Relaxed surfaces of Sr6PtTi5O18 (P-3)

Miller indices refer to the conventional cell with roughly a = 5.5 Å, c = 13.5 Å. A slab's termination, or an adsorbate's site, needn't be the most stable one. Unless it was free, the lattice is the bulk crystal's, which may come from another functional.

A (10-10) slab with NH3 added as an adsorbate (3 H, 1 N, 72 O, 4 Pt, 24 Sr and 20 Ti atoms), relaxed in r2SCAN with the first 36 atoms held:
124
Lattice="11.0722 0 0 0 13.5319 0 0 0 24.7693" pbc="T T F"
O 5.409 3.514 6.002
O 10.945 3.514 6.002
O 0.125 10.253 6.011
O 5.661 10.253 6.011
Sr 5.531 1.328 7.053
Sr 11.068 1.328 7.053
Sr 5.531 8.086 7.091
Sr 11.065 8.087 7.09
O 2.603 1.446 7.222
O 8.138 1.446 7.222
Ti 0.026 4.631 7.295
Ti 5.562 4.63 7.295
O 2.922 8.184 7.293
O 8.457 8.184 7.292
Ti 5.486 11.4 7.278
Ti 11.022 11.4 7.278
O 1.448 5.756 7.599
O 6.985 5.756 7.6
O 4.007 12.447 7.566
O 9.543 12.447 7.566
O 4.166 5.674 7.881
O 9.703 5.675 7.881
O 1.278 12.501 7.897
O 6.815 12.501 7.897
Ti 2.767 6.925 8.535
Ti 8.303 6.925 8.535
Pt 2.758 0.083 8.634
Pt 8.294 0.083 8.635
O 0.152 3.446 8.725
O 5.688 3.446 8.725
O 5.394 10.21 8.714
O 10.93 10.21 8.714
Sr 2.781 3.414 8.777
Sr 8.317 3.414 8.777
Sr 2.761 10.188 8.814
Sr 8.297 10.189 8.814
O 4.253 1.161 9.416
O 9.787 1.168 9.406
O 1.3 7.895 9.434
O 6.835 7.897 9.429
O 1.445 1.14 9.702
O 6.983 1.142 9.699
O 4.117 7.861 9.683
O 9.654 7.865 9.683
O 2.607 5.602 10.297
O 8.142 5.614 10.3
O 2.931 12.334 10.296
O 8.474 12.34 10.305
Sr 5.524 12.448 10.347
Sr 11.066 12.453 10.335
Ti 0.004 2.244 10.389
Ti 5.546 2.247 10.387
Sr 0 5.705 10.4
Sr 5.536 5.705 10.4
Ti 0.009 8.951 10.433
Ti 5.54 8.951 10.428
O 4.136 3.433 11.017
O 9.674 3.447 11.004
O 1.448 10.16 10.998
O 6.985 10.163 10.993
O 1.352 3.351 11.249
O 6.888 3.363 11.234
O 4.192 10.142 11.26
O 9.728 10.142 11.269
Ti 2.784 4.606 11.847
Ti 8.319 4.606 11.841
Sr 2.772 1.098 11.854
Sr 8.291 1.09 11.856
Sr 2.78 7.848 11.87
Sr 8.317 7.846 11.868
Ti 2.742 11.32 11.874
Ti 8.285 11.307 11.867
O 5.372 1.217 11.97
O 10.864 1.211 11.958
O 0.176 7.947 11.972
O 5.719 7.949 11.967
O 1.241 12.375 12.503
O 6.792 12.365 12.525
O 4.16 5.713 12.588
O 9.69 5.711 12.6
O 1.434 5.605 12.832
O 6.968 5.593 12.844
O 3.992 12.418 12.88
O 9.517 12.39 12.921
Sr 0.039 3.349 13.44
Sr 5.558 3.349 13.446
O 8.502 3.321 13.525
O 2.572 10.095 13.524
O 8.087 10.081 13.527
Sr 5.497 10.177 13.473
Sr 11.05 10.201 13.499
O 2.969 3.351 13.56
Pt 5.535 13.464 13.626
Pt 11.063 13.468 13.622
Ti 0.018 6.632 13.779
Ti 5.546 6.62 13.786
O 1.521 1.052 14.209
O 7.078 0.989 14.31
O 4.198 7.923 14.341
O 9.732 7.919 14.353
O 4.348 1.119 14.731
O 1.38 7.692 14.694
O 6.916 7.673 14.706
O 9.897 1.102 14.786
Ti 2.819 2.118 14.942
Ti 8.378 2.134 14.935
Ti 2.757 8.915 14.93
Ti 8.284 8.905 14.934
O 5.307 5.349 14.977
O 10.875 5.355 14.972
O 5.684 12.1 15.039
Sr 8.321 5.41 15.144
O 0.179 12.13 15.053
Sr 2.753 5.397 15.164
Sr 8.268 12.205 15.2
Sr 2.849 12.248 15.295
O 2.511 3.233 16.234
O 8.126 3.254 16.218
O 8.446 10.005 16.239
O 2.93 9.988 16.253
H 0.865 0.173 16.806
N 1.794 0.396 17.161
H 1.832 1.405 17.299
H 1.871 13.509 18.083

A (10-10) slab (72 O, 4 Pt, 24 Sr and 20 Ti atoms), relaxed in r2SCAN with the first 36 atoms held:
120
Lattice="11.0722 0 0 0 13.5319 0 0 0 24.7693" pbc="T T F"
O 5.409 3.514 6.002
O 10.945 3.514 6.002
O 0.125 10.253 6.011
O 5.661 10.253 6.011
Sr 5.531 1.328 7.053
Sr 11.068 1.328 7.053
Sr 5.531 8.086 7.091
Sr 11.065 8.087 7.09
O 2.603 1.446 7.222
O 8.138 1.446 7.222
Ti 0.026 4.631 7.295
Ti 5.562 4.63 7.295
O 2.922 8.184 7.293
O 8.457 8.184 7.292
Ti 5.486 11.4 7.278
Ti 11.022 11.4 7.278
O 1.448 5.756 7.599
O 6.985 5.756 7.6
O 4.007 12.447 7.566
O 9.543 12.447 7.566
O 4.166 5.674 7.881
O 9.703 5.675 7.881
O 1.278 12.501 7.897
O 6.815 12.501 7.897
Ti 2.767 6.925 8.535
Ti 8.303 6.925 8.535
Pt 2.758 0.083 8.634
Pt 8.294 0.083 8.635
O 0.152 3.446 8.725
O 5.688 3.446 8.725
O 5.394 10.21 8.714
O 10.93 10.21 8.714
Sr 2.781 3.414 8.777
Sr 8.317 3.414 8.777
Sr 2.761 10.188 8.814
Sr 8.297 10.189 8.814
O 4.253 1.161 9.415
O 9.79 1.161 9.414
O 1.304 7.901 9.433
O 6.839 7.9 9.433
O 1.448 1.141 9.706
O 6.984 1.141 9.706
O 4.121 7.861 9.681
O 9.657 7.861 9.68
O 2.606 5.61 10.297
O 8.142 5.611 10.296
O 2.936 12.336 10.297
O 8.472 12.337 10.298
Sr 5.53 12.452 10.347
Sr 11.066 12.452 10.347
Ti 0.006 2.246 10.391
Ti 5.542 2.246 10.391
Sr 0 5.703 10.397
Sr 5.536 5.702 10.396
Ti 5.541 8.949 10.428
Ti 0.005 8.95 10.428
O 4.134 3.44 11.005
O 9.67 3.44 11.005
O 1.441 10.171 10.999
O 6.977 10.171 11
O 1.349 3.362 11.241
O 6.885 3.363 11.24
O 4.185 10.135 11.261
O 9.721 10.136 11.26
Ti 2.784 4.607 11.842
Ti 8.32 4.609 11.841
Sr 2.764 1.094 11.864
Sr 8.299 1.095 11.863
Sr 2.78 7.844 11.868
Sr 8.317 7.845 11.867
Ti 2.747 11.313 11.865
Ti 8.283 11.314 11.865
O 5.352 1.223 11.975
O 10.887 1.223 11.975
O 0.18 7.949 11.967
O 5.716 7.948 11.967
O 1.268 12.39 12.521
O 6.804 12.39 12.521
O 4.163 5.708 12.59
O 9.699 5.709 12.589
O 1.439 5.604 12.839
O 6.975 5.605 12.838
O 4.001 12.397 12.891
O 9.537 12.398 12.892
Sr 0.033 3.355 13.445
Sr 5.569 3.356 13.444
O 2.963 3.332 13.529
O 8.499 3.333 13.529
O 2.561 10.095 13.526
O 8.099 10.097 13.526
Sr 5.504 10.18 13.482
Sr 11.04 10.182 13.48
Pt 5.533 13.463 13.634
Pt 11.069 13.464 13.634
Ti 0.014 6.628 13.78
Ti 5.552 6.631 13.777
O 1.519 1.017 14.311
O 7.055 1.016 14.311
O 4.187 7.918 14.339
O 9.723 7.917 14.341
O 1.37 7.694 14.698
O 6.905 7.698 14.693
O 4.328 1.084 14.759
O 9.864 1.084 14.761
Ti 2.832 2.141 14.938
Ti 8.368 2.141 14.938
Ti 2.749 8.914 14.93
Ti 8.286 8.915 14.931
O 5.328 5.358 14.972
O 10.862 5.356 14.972
O 0.178 12.098 15.037
O 5.714 12.097 15.037
Sr 2.777 5.416 15.16
Sr 8.309 5.416 15.16
Sr 2.765 12.216 15.214
Sr 8.303 12.216 15.215
O 2.587 3.263 16.219
O 8.119 3.262 16.219
O 2.923 10.008 16.235
O 8.458 10.008 16.237
